Relaxed structures from a DFT study of F on O's site in amorphous In-Ga-Zn oxide (In:Ga:Zn = 1:1:2)

They can include metastable forms and reference structures, such as a clean host or a free molecule. Learned potentials proposed many of the starting structures, and made any amorphous part.

A periodic cell (FGa18In18O89Zn36, charge +1), relaxed in r2SCAN:
162
Lattice="12.7859 0 0 0 12.7859 0 0 0 12.7859" pbc="T T T"
O 12.246 4.526 0.016
O 5.904 6.322 0.004
O 11.024 7.529 0.035
Ga 12.668 8.402 0.154
In 4.864 10.237 0.173
Zn 11.094 11.439 0.269
O 12.677 10.239 0.417
O 2.879 5.537 0.498
O 4.867 12.303 0.52
In 11.488 2.217 0.619
Zn 8.468 3.124 0.677
O 6.868 9.644 0.679
O 9.665 10.197 0.731
Zn 7.204 7.644 0.788
In 10.425 5.543 0.929
O 6.624 2.599 0.965
O 7.935 12.577 1.003
In 0.954 5.475 1.237
O 1.468 12.677 1.243
O 11.142 0.262 1.353
Ga 1.28 10.87 1.424
Zn 6.293 0.668 1.513
O 0.754 7.571 1.511
O 3.051 10.31 1.472
Ga 8.106 10.835 1.482
O 10.11 3.467 1.623
O 8.904 6.984 1.637
In 4.449 6.43 1.652
Zn 10.039 8.557 1.654
O 0.257 2.502 2.027
Zn 4.082 11.873 2.45
O 11.844 5.586 2.466
O 4.731 4.616 2.617
O 6.231 7.285 2.55
Zn 6.269 3.497 2.878
In 1.452 1.05 3.013
Ga 10.937 0.339 3.134
O 1.605 4.67 3.089
Zn 7.889 6.215 3.148
O 0.933 10.275 3.148
O 5.554 0.18 3.245
O 3.227 2.132 3.19
O 3.216 7.301 3.201
Zn 12.398 7.284 3.168
Zn 12.476 3.838 3.28
O 7.94 4.344 3.256
O 11.092 8.67 3.266
O 7.976 10.281 3.256
Ga 3.292 3.913 3.446
In 2.958 9.322 3.412
O 4.952 10.149 3.44
Zn 9.611 3.48 3.544
O 9.554 1.428 3.662
Ga 12.08 10.056 3.927
O 10.751 11.421 3.907
O 2.829 12.448 3.931
O 12.436 0.837 4.132
In 6.34 8.678 4.062
Zn 2.114 6.182 4.32
Ga 4.339 1.145 4.475
O 5.621 2.62 4.569
Ga 9.079 10.846 4.58
Zn 6.05 11.525 4.641
O 11.142 3.889 4.678
O 8.035 7.344 4.779
O 0.356 6.688 4.939
O 3.185 4.706 5.195
Ga 8.905 1.163 5.326
Zn 11.591 5.514 5.535
O 2.875 9.617 5.496
O 8.24 12.274 5.51
O 12.546 9.646 5.664
O 6.799 9.945 5.684
Zn 3.012 11.554 5.683
O 5.15 7.463 5.801
O 4.869 12.47 5.824
Ga 12.181 1.117 5.902
O 3.353 1.731 6.005
O 8.144 2.697 5.964
Zn 9.357 8.133 5.966
Ga 6.348 3.136 6.14
O 9.69 10.035 6.135
Zn 4.522 5.644 6.237
Zn 7.059 6.529 6.222
O 10.41 1.41 6.506
O 10.954 7.194 6.533
In 0.434 7.958 6.62
Ga 3.812 8.517 6.612
O 6.328 4.887 6.715
O 0.581 2.242 6.758
In 2.573 3.413 6.847
Zn 9.592 3.426 6.908
O 12.698 12.468 6.881
In 11.614 10.768 7.095
O 2.392 7.477 7.192
Zn 8.497 11.377 7.297
O 10.986 4.578 7.354
Ga 6.598 9.262 7.373
In 4.353 0.669 7.611
O 1.073 4.728 7.623
O 7.785 7.796 7.567
O 2.654 11.915 7.617
O 5.748 2.357 7.744
Zn 1.329 0.676 7.928
O 3.829 4.89 7.96
O 4.853 9.225 7.965
In 12.458 3.389 8.257
In 10.857 6.369 8.436
O 10.229 11.582 8.387
O 0.306 9.901 8.476
O 7.378 10.435 8.546
O 7.971 0.298 8.593
In 10.027 0.864 8.578
O 2.813 1.979 8.575
In 2.182 6.042 8.745
O 0.01 7.153 8.688
O 9.162 2.819 8.819
Ga 1.731 11.03 8.993
Zn 5.351 4.78 9.136
In 7.131 2.111 9.244
O 11.805 1.669 9.274
O 5.162 12.44 9.293
Zn 7.799 7.272 9.427
Zn 4.566 10.461 9.439
Ga 6.961 11.849 9.72
Ga 12.545 8.68 9.769
O 1.082 12.572 9.772
O 9.465 6.11 9.867
O 6.188 6.32 9.935
O 10.751 8.956 10.022
F 11.595 4.338 10.061
O 2.808 10.089 10.093
Ga 3.127 2.627 10.236
Zn 10.109 10.806 10.209
O 1.881 4.025 10.421
O 3.183 6.721 10.395
O 7.215 3.797 10.528
Ga 12.414 0.487 10.595
In 9.425 3.891 10.62
O 4.563 3.733 10.765
O 8.406 11.514 10.945
O 5.796 10.654 10.987
O 6.673 1.094 11.108
Zn 5.059 7.246 11.177
Zn 2.599 8.486 11.18
O 11.15 12.138 11.21
Zn 9.883 7.692 11.285
O 7.994 8.023 11.277
O 0.685 8.288 11.279
Zn 4.922 0.12 11.395
Zn 0.333 3.704 11.392
O 3.352 1.315 11.491
Zn 3.246 5.097 11.525
Zn 7.177 5.535 11.588
Zn 7.556 9.849 11.567
O 0.193 1.735 11.874
Zn 5.976 2.877 11.916
Zn 8.49 0.45 12.036
O 9.605 2.127 11.974
O 8.877 4.905 12.379
O 4.134 8.431 12.35
Zn 1.894 0.873 12.527

A periodic cell (FGa18In18O89Zn36, charge +1), relaxed in HSE06:
162
Lattice="12.7859 0 0 0 12.7859 0 0 0 12.7859" pbc="T T T"
O 12.289 4.607 0.019
O 5.909 6.328 0.017
O 11.025 7.54 0.023
Ga 12.671 8.401 0.132
In 4.866 10.232 0.189
Zn 11.11 11.417 0.274
O 12.7 10.231 0.426
O 2.904 5.556 0.509
O 4.867 12.281 0.545
In 11.462 2.164 0.631
Zn 8.473 3.152 0.691
O 6.869 9.648 0.673
O 9.669 10.191 0.74
Zn 7.207 7.648 0.799
In 10.457 5.548 0.91
O 6.632 2.585 0.968
O 7.934 12.563 1.005
In 0.979 5.508 1.234
O 1.49 12.659 1.259
O 11.147 0.232 1.376
Ga 1.29 10.853 1.448
Zn 6.298 0.651 1.528
O 0.751 7.58 1.494
O 3.058 10.292 1.49
Ga 8.115 10.827 1.48
O 10.144 3.47 1.604
O 8.915 6.978 1.625
In 4.466 6.405 1.678
Zn 10.051 8.551 1.658
O 0.234 2.475 2.017
O 11.839 5.603 2.465
Zn 4.067 11.883 2.455
O 4.723 4.606 2.643
O 6.229 7.289 2.558
Zn 6.266 3.489 2.884
In 1.448 1.049 3.006
O 1.601 4.67 3.069
Zn 7.904 6.218 3.141
Ga 10.959 0.33 3.155
O 3.206 2.133 3.206
Zn 12.461 3.848 3.238
O 7.952 4.339 3.187
O 3.207 7.295 3.19
Zn 12.403 7.293 3.155
O 0.944 10.255 3.165
O 5.542 0.18 3.256
O 11.107 8.681 3.267
O 7.998 10.281 3.256
In 2.983 9.309 3.416
O 4.966 10.136 3.438
Zn 9.614 3.472 3.524
Ga 3.274 3.908 3.455
O 9.574 1.419 3.664
Ga 12.092 10.053 3.944
O 10.77 11.42 3.93
O 2.82 12.462 3.936
In 6.369 8.692 4.049
O 12.452 0.843 4.144
Zn 2.102 6.175 4.312
Ga 4.329 1.147 4.481
O 5.627 2.603 4.57
Ga 9.09 10.854 4.584
Zn 6.017 11.519 4.644
O 11.138 3.893 4.659
O 8.031 7.354 4.768
O 0.348 6.688 4.941
O 3.154 4.698 5.201
Ga 8.921 1.168 5.323
Zn 11.565 5.516 5.513
O 2.899 9.625 5.483
O 8.271 12.282 5.515
O 12.535 9.637 5.686
O 6.795 9.949 5.679
Zn 2.999 11.562 5.686
O 5.133 7.462 5.795
O 4.853 12.482 5.826
Ga 12.194 1.132 5.908
O 8.159 2.702 5.947
O 3.364 1.754 6.019
Zn 9.344 8.14 5.974
Ga 6.363 3.128 6.13
O 9.697 10.037 6.136
Zn 4.531 5.624 6.2
Zn 7.03 6.564 6.216
O 10.422 1.423 6.506
O 10.924 7.166 6.526
O 6.331 4.888 6.631
In 0.41 7.943 6.612
Ga 3.811 8.52 6.606
O 0.582 2.251 6.781
In 2.581 3.417 6.873
Zn 9.595 3.424 6.921
O 12.698 12.475 6.874
In 11.621 10.784 7.098
O 2.372 7.503 7.187
Zn 8.508 11.374 7.296
O 11.004 4.568 7.366
Ga 6.589 9.28 7.37
In 4.36 0.687 7.603
O 7.762 7.811 7.565
O 2.645 11.929 7.619
O 5.774 2.364 7.742
O 1.099 4.705 7.698
Zn 1.341 0.685 7.929
O 3.84 4.905 7.947
O 4.85 9.226 7.957
In 12.457 3.385 8.275
In 10.857 6.358 8.425
O 10.236 11.603 8.375
O 0.285 9.934 8.493
O 7.362 10.458 8.535
O 7.984 0.32 8.6
In 10.023 0.876 8.559
O 2.838 1.983 8.584
In 2.213 6.069 8.716
O 12.77 7.177 8.66
O 9.155 2.826 8.826
Ga 1.717 11.049 8.992
In 7.132 2.116 9.25
Zn 5.302 4.776 9.184
O 5.172 12.447 9.249
O 11.787 1.666 9.274
Zn 7.793 7.255 9.418
Zn 4.561 10.489 9.418
Ga 6.962 11.877 9.708
O 9.47 6.109 9.846
Ga 12.53 8.692 9.757
O 1.073 12.59 9.772
O 6.19 6.295 9.949
O 10.746 8.968 10.023
F 11.582 4.303 10.087
O 2.804 10.102 10.063
Zn 10.106 10.821 10.198
Ga 3.127 2.592 10.263
O 3.172 6.701 10.391
O 1.882 3.963 10.487
Ga 12.396 0.484 10.588
O 7.227 3.768 10.564
In 9.419 3.873 10.633
O 4.559 3.707 10.779
O 8.397 11.514 10.931
O 5.77 10.717 10.996
O 6.663 1.073 11.088
Zn 2.599 8.497 11.141
Zn 5.059 7.23 11.192
O 7.984 8.043 11.25
O 11.16 12.123 11.217
Zn 9.872 7.708 11.275
O 0.681 8.3 11.257
Zn 4.925 0.073 11.403
Zn 0.31 3.68 11.428
O 3.352 1.27 11.5
Zn 3.207 5.077 11.531
Zn 7.52 9.862 11.549
Zn 7.184 5.53 11.598
O 0.161 1.714 11.89
Zn 5.975 2.844 11.924
Zn 8.469 0.444 12.037
O 9.604 2.119 11.983
O 4.14 8.47 12.298
O 8.903 4.912 12.37
Zn 1.872 0.858 12.526

A periodic cell (FGa18In18O89Zn36, charge -1), relaxed in r2SCAN:
162
Lattice="12.7859 0 0 0 12.7859 0 0 0 12.7859" pbc="T T T"
O 12.269 4.597 -0.001
O 10.998 7.541 0.029
In 4.83 10.242 0.092
Zn 11.058 11.409 0.284
O 12.659 10.198 0.352
O 2.996 5.422 0.479
O 4.851 12.313 0.469
In 11.484 2.225 0.63
O 6.801 9.686 0.705
Zn 8.5 3.159 0.761
Zn 7.249 7.649 0.785
O 9.631 10.202 0.779
O 6.646 2.63 1.035
In 10.479 5.59 0.968
In 1.059 5.399 1.111
O 1.423 12.638 1.14
O 7.926 12.592 1.071
O 0.878 7.504 1.192
O 11.107 0.259 1.346
Ga 1.248 10.831 1.391
Zn 6.26 0.668 1.532
O 3.039 10.326 1.482
Ga 8.053 10.828 1.512
In 4.502 6.432 1.599
O 10.174 3.52 1.716
O 8.948 6.957 1.707
Zn 10.031 8.56 1.668
O 0.268 2.564 2.004
Zn 4.042 11.839 2.444
O 6.262 7.273 2.518
O 11.799 5.752 2.638
O 4.799 4.638 2.654
In 1.451 1.046 2.878
Zn 6.317 3.483 2.949
Zn 12.754 7.57 2.863
O 1.651 4.71 3.008
Ga 10.859 0.295 3.116
Zn 7.894 6.193 3.147
O 3.207 7.357 3.057
O 0.86 10.16 3.095
O 3.211 2.136 3.201
O 11.171 8.615 3.226
O 5.469 0.127 3.255
Zn 12.57 3.902 3.261
O 7.967 10.222 3.26
Ga 3.33 3.917 3.409
O 7.987 4.328 3.436
In 2.944 9.355 3.468
O 4.922 10.114 3.487
Zn 9.691 3.482 3.634
O 9.572 1.472 3.724
O 10.672 11.397 3.92
O 2.743 12.462 3.946
O 12.434 0.758 3.988
Ga 12.013 10.052 3.977
In 6.271 8.584 4.133
Zn 2.229 6.209 4.259
Ga 4.277 1.113 4.499
O 5.659 2.502 4.573
Zn 11.405 6.07 4.611
Ga 8.972 10.821 4.632
O 0.522 6.949 4.665
Zn 5.879 11.464 4.716
O 11.312 4.068 4.758
O 8.021 7.331 4.757
O 3.201 4.721 5.136
Ga 8.938 1.157 5.401
O 2.749 9.738 5.529
O 8.202 12.29 5.54
O 4.919 7.567 5.688
O 12.491 9.636 5.705
O 6.785 9.96 5.661
Ga 12.25 0.966 5.768
Zn 2.758 11.666 5.815
O 4.705 12.435 5.902
O 3.387 1.793 6.051
O 8.126 2.606 6.144
Zn 9.291 8.144 6.059
Ga 6.301 3.046 6.174
Zn 4.531 5.735 6.173
Zn 7.46 6.184 6.185
O 10.958 7.074 6.242
O 9.681 10.039 6.162
O 10.509 1.194 6.44
O 0.519 2.308 6.484
In 0.329 7.84 6.525
O 6.2 4.837 6.551
Ga 3.675 8.594 6.622
O 0.158 12.365 6.679
In 2.523 3.461 6.812
In 12.017 3.861 6.917
In 11.668 10.822 7.134
Zn 9.258 3.687 7.239
O 1.029 4.878 7.305
O 2.269 7.588 7.283
Zn 8.51 11.405 7.33
Ga 6.551 9.26 7.352
O 8.806 5.49 7.451
O 7.735 7.86 7.454
In 4.258 0.703 7.706
O 5.731 2.341 7.833
O 3.769 4.928 7.907
O 4.796 9.29 7.911
O 2.511 12.095 7.867
Zn 1.084 0.873 8.021
In 10.779 6.026 8.166
O 10.245 11.579 8.395
In 10.144 0.885 8.534
O 7.321 10.473 8.499
O 2.667 2.048 8.599
O 12.557 7.2 8.551
O 8.027 0.288 8.696
In 2.09 6.008 8.705
O 0.245 10.101 8.659
Zn 7.925 6.621 8.94
O 12.132 1.212 9.033
O 9.24 2.73 8.957
Zn 5.267 4.83 9.114
In 7.158 2.092 9.322
Ga 1.698 11.142 9.272
Zn 4.57 10.461 9.424
O 5.155 12.475 9.387
Ga 12.419 8.684 9.683
O 6.247 6.334 9.832
Ga 6.951 11.803 9.751
O 9.621 6.114 9.932
F 11.494 4.084 10.043
Ga 3.067 2.732 10.245
O 10.696 9.047 10.158
O 2.861 10.092 10.161
Zn 10.049 10.855 10.239
O 3.241 6.74 10.279
O 1.879 4.194 10.411
O 7.292 3.845 10.556
O 1.153 12.353 10.565
Ga 12.334 0.449 10.68
O 4.591 3.763 10.709
In 9.478 3.891 10.726
O 5.825 10.499 10.929
O 8.334 11.45 11.016
Zn 5.148 7.282 11.126
O 0.669 8.218 11.116
Zn 2.601 8.435 11.117
O 6.687 1.167 11.207
Zn 0.235 3.713 11.222
Zn 9.838 7.638 11.223
O 10.946 12.248 11.29
Zn 4.903 0.28 11.413
O 3.329 1.437 11.501
Zn 3.322 5.184 11.466
Zn 7.337 5.736 11.55
O 7.968 7.853 11.637
Zn 7.547 9.717 11.58
O 0.092 1.814 11.842
Zn 6.048 3.01 11.949
Zn 8.514 0.422 12.086
O 9.599 2.138 12.094
Zn 1.823 0.568 12.22
O 4.13 8.394 12.326
O 8.905 4.908 12.471
O 5.879 6.26 12.728
Ga 12.636 8.381 12.748

A periodic cell (FGa18In18O89Zn36, charge -1), relaxed in HSE06:
162
Lattice="12.7859 0 0 0 12.7859 0 0 0 12.7859" pbc="T T T"
O 12.318 4.655 0.026
O 11.008 7.541 0.026
In 4.84 10.243 0.096
Zn 11.065 11.39 0.294
O 12.675 10.192 0.37
O 3.027 5.468 0.473
O 4.843 12.295 0.468
In 11.466 2.177 0.645
O 6.801 9.693 0.704
Zn 8.506 3.174 0.771
Zn 7.254 7.663 0.787
O 9.626 10.198 0.785
O 6.65 2.62 1.03
In 10.496 5.592 0.958
In 1.105 5.446 1.098
O 7.915 12.582 1.067
O 0.858 7.517 1.214
O 1.45 12.626 1.156
O 11.113 0.233 1.371
Ga 1.258 10.822 1.411
Zn 6.255 0.657 1.533
O 3.045 10.312 1.49
Ga 8.056 10.828 1.518
In 4.53 6.411 1.627
O 10.203 3.517 1.698
O 8.954 6.957 1.689
Zn 10.04 8.557 1.667
O 0.234 2.529 2.022
Zn 4.022 11.846 2.437
O 6.262 7.279 2.532
O 4.785 4.621 2.663
O 11.747 5.759 2.666
In 1.444 1.044 2.881
Zn 12.713 7.547 2.877
Zn 6.316 3.478 2.95
O 1.641 4.715 2.979
Ga 10.887 0.29 3.14
Zn 7.907 6.204 3.14
O 3.209 7.348 3.051
O 0.879 10.166 3.114
O 5.453 0.122 3.249
O 3.185 2.14 3.212
Zn 12.549 3.922 3.223
O 11.176 8.646 3.224
O 7.976 10.249 3.268
Ga 3.309 3.915 3.412
O 8.005 4.326 3.361
In 2.96 9.338 3.46
O 4.926 10.092 3.486
Zn 9.7 3.473 3.618
O 9.595 1.465 3.728
O 10.696 11.399 3.94
O 2.743 12.478 3.946
O 12.453 0.747 4.017
Ga 12.034 10.056 3.989
In 6.264 8.575 4.148
Zn 2.209 6.21 4.245
Ga 4.27 1.111 4.492
O 5.663 2.481 4.559
Zn 11.386 6.043 4.641
Ga 8.992 10.833 4.631
O 0.504 6.934 4.682
Zn 5.859 11.453 4.703
O 11.318 4.051 4.77
O 8.016 7.331 4.754
O 3.171 4.72 5.131
Ga 8.951 1.163 5.4
O 2.77 9.738 5.511
O 8.235 12.296 5.545
O 4.906 7.564 5.677
O 12.488 9.637 5.721
O 6.771 9.957 5.659
Ga 12.248 0.987 5.786
Zn 2.776 11.661 5.805
O 4.702 12.444 5.896
O 3.411 1.814 6.056
O 8.126 2.611 6.115
Zn 4.538 5.719 6.135
Zn 9.281 8.15 6.059
Ga 6.299 3.029 6.156
Zn 7.464 6.187 6.191
O 10.941 7.072 6.248
O 9.681 10.04 6.159
O 10.51 1.242 6.449
O 0.52 2.318 6.508
O 6.202 4.824 6.457
In 0.305 7.839 6.524
Ga 3.674 8.593 6.614
O 0.117 12.384 6.71
In 2.544 3.461 6.828
In 12.044 3.879 6.934
In 11.666 10.825 7.14
Zn 9.222 3.685 7.245
O 1.063 4.859 7.345
O 2.254 7.599 7.263
Ga 6.547 9.264 7.348
Zn 8.513 11.402 7.328
O 8.801 5.491 7.452
O 7.722 7.861 7.455
In 4.258 0.708 7.694
O 5.753 2.332 7.822
O 2.497 12.113 7.85
O 3.798 4.934 7.898
O 4.795 9.275 7.907
Zn 1.078 0.891 8.035
In 10.772 6.02 8.162
O 10.245 11.594 8.383
In 10.143 0.893 8.523
O 12.531 7.223 8.532
O 7.309 10.482 8.487
O 2.688 2.05 8.603
O 8.036 0.297 8.701
In 2.133 6.027 8.669
O 0.226 10.114 8.666
Zn 7.928 6.631 8.945
O 9.23 2.727 8.957
O 12.111 1.217 9.052
Zn 5.249 4.832 9.157
Ga 1.686 11.156 9.249
In 7.155 2.084 9.32
Zn 4.574 10.47 9.41
O 5.159 12.478 9.352
Ga 12.412 8.688 9.68
Ga 6.954 11.813 9.739
O 6.256 6.321 9.849
O 9.623 6.116 9.921
F 11.472 4.056 10.105
O 2.852 10.096 10.106
O 10.698 9.055 10.166
Zn 10.056 10.868 10.227
Ga 3.067 2.708 10.261
O 3.229 6.723 10.269
O 1.881 4.146 10.458
O 1.15 12.369 10.545
O 7.293 3.824 10.566
Ga 12.326 0.447 10.686
O 4.586 3.747 10.721
In 9.46 3.868 10.732
O 5.82 10.546 10.929
O 8.335 11.453 10.999
Zn 5.16 7.284 11.138
O 0.665 8.232 11.113
Zn 2.601 8.448 11.071
O 6.674 1.152 11.186
Zn 9.839 7.642 11.218
Zn 0.226 3.706 11.265
O 10.965 12.226 11.303
Zn 4.901 0.246 11.4
O 3.332 1.409 11.503
Zn 3.301 5.168 11.461
Zn 7.349 5.745 11.566
O 7.965 7.87 11.622
Zn 7.536 9.734 11.579
O 0.072 1.798 11.867
Zn 6.048 2.984 11.948
Zn 8.49 0.416 12.085
O 9.59 2.127 12.102
Zn 1.814 0.557 12.223
O 4.134 8.439 12.266
O 8.926 4.907 12.463
O 5.891 6.285 12.745
Ga 12.641 8.383 12.747

A periodic cell (Ga18In18O90Zn36), relaxed in r2SCAN:
162
Lattice="12.7859 0 0 0 12.7859 0 0 0 12.7859" pbc="T T T"
O 10.977 7.528 0.106
In 4.864 10.28 0.119
O 12.332 4.723 0.211
Ga 12.616 8.365 0.161
Zn 11.091 11.372 0.295
O 3.123 5.658 0.395
O 12.696 10.192 0.414
Zn 8.477 3.16 0.523
O 4.866 12.347 0.481
In 11.406 2.05 0.571
O 6.827 9.743 0.74
Zn 7.285 7.69 0.816
O 9.632 10.213 0.789
O 6.651 2.661 0.993
In 1.258 5.583 1.036
In 10.447 5.57 1.003
O 7.953 12.648 1.062
O 1.415 12.688 1.216
O 11.121 0.17 1.423
Ga 1.284 10.875 1.413
Zn 6.269 0.699 1.499
O 3.059 10.341 1.475
Ga 8.077 10.892 1.534
O 10.164 3.458 1.594
In 4.592 6.499 1.646
O 0.542 7.428 1.581
Zn 10.011 8.583 1.696
O 8.992 6.931 1.761
O 0.173 2.375 2.012
Zn 4.115 11.827 2.467
O 4.708 4.659 2.626
O 6.317 7.334 2.562
Zn 6.218 3.51 2.86
Zn 12.532 3.922 2.904
O 1.597 4.737 2.926
In 1.466 1.002 3.024
O 3.18 7.346 3.057
O 0.925 10.288 3.139
O 5.534 0.165 3.23
Ga 11.011 0.289 3.205
O 3.178 2.161 3.215
Zn 7.946 6.255 3.237
Zn 12.294 7.157 3.231
Zn 9.299 3.258 3.298
O 11.118 8.649 3.27
O 7.976 10.331 3.297
Ga 3.268 3.941 3.436
O 7.861 4.38 3.374
O 11.363 5.327 3.374
In 2.956 9.353 3.448
O 4.94 10.133 3.488
O 9.687 1.463 3.761
Ga 12.095 10.022 3.969
O 10.768 11.397 3.974
O 2.851 12.464 3.966
O 12.502 0.793 4.19
In 6.281 8.616 4.197
Zn 2.152 6.252 4.253
Ga 4.327 1.133 4.487
O 5.634 2.557 4.513
Ga 9.069 10.838 4.637
Zn 6.041 11.523 4.657
O 8.051 7.372 4.822
O 0.435 6.728 4.923
O 3.112 4.74 5.147
Ga 8.994 1.159 5.433
Zn 11.549 5.615 5.361
O 2.779 9.691 5.506
O 8.254 12.297 5.54
O 4.952 7.572 5.692
O 12.532 9.648 5.708
O 6.786 9.994 5.702
Zn 2.995 11.594 5.767
O 4.862 12.485 5.859
Ga 12.288 0.957 5.987
O 8.156 2.667 5.977
O 3.429 1.786 6.052
Ga 6.333 3.082 6.098
Zn 4.523 5.735 6.128
Zn 9.316 8.143 6.147
O 9.692 10.052 6.197
Zn 7.472 6.237 6.276
O 6.209 4.866 6.443
O 10.512 1.211 6.511
O 10.996 7.205 6.533
Ga 3.699 8.578 6.625
In 0.333 7.921 6.665
O 0.642 2.173 6.768
O 11.134 4.378 6.82
In 2.59 3.448 6.867
O 0.082 12.334 6.947
Zn 9.258 3.772 7.072
In 11.613 10.746 7.172
O 2.299 7.557 7.257
Zn 8.489 11.373 7.33
Ga 6.521 9.295 7.387
O 7.713 7.912 7.494
O 8.793 5.535 7.573
In 4.382 0.702 7.67
O 1.091 4.678 7.679
O 2.702 11.928 7.732
O 5.796 2.365 7.758
O 3.819 4.983 7.897
O 4.768 9.296 7.947
Zn 1.364 0.698 8.065
In 12.382 3.342 8.168
In 10.816 6.047 8.327
O 10.219 11.576 8.444
O 7.3 10.502 8.529
In 9.999 0.872 8.564
O 2.822 2.032 8.639
O 0.282 9.88 8.586
O 7.948 0.324 8.691
In 2.126 6.072 8.749
O 12.708 7.095 8.72
O 9.189 2.804 8.835
Zn 7.927 6.697 8.985
Zn 5.27 4.906 9.12
Ga 1.704 11.025 9.069
O 11.859 1.525 9.162
In 7.151 2.179 9.309
O 5.134 12.492 9.411
Zn 4.531 10.491 9.456
Ga 12.505 8.589 9.826
Ga 6.936 11.836 9.77
O 11.558 4.337 9.858
O 6.263 6.357 9.888
O 1.126 12.572 9.913
O 9.569 6.229 10.014
O 2.797 10.114 10.185
Ga 3.065 2.716 10.301
O 3.284 6.78 10.3
O 10.797 9.065 10.256
Zn 10.116 10.869 10.286
Ga 12.397 0.512 10.605
O 7.343 3.859 10.602
In 9.564 3.963 10.59
O 1.875 4.126 10.618
O 4.616 3.755 10.689
O 5.83 10.545 10.948
O 8.374 11.489 11.007
O 6.663 1.184 11.183
Zn 5.203 7.316 11.19
Zn 2.633 8.457 11.175
Zn 0.08 3.928 11.271
Zn 9.844 7.709 11.293
O 0.709 8.156 11.33
O 11.136 12.209 11.307
Zn 4.875 0.277 11.416
Zn 3.402 5.183 11.421
O 3.307 1.446 11.588
Zn 7.391 5.75 11.561
Zn 7.565 9.779 11.611
O 7.976 7.921 11.699
O 0.117 1.855 11.839
Zn 6.032 3.024 11.925
O 9.622 2.096 11.989
Zn 8.445 0.441 12.051
O 8.982 4.902 12.414
O 4.176 8.431 12.36
Zn 1.794 0.959 12.521
O 5.966 6.285 12.779
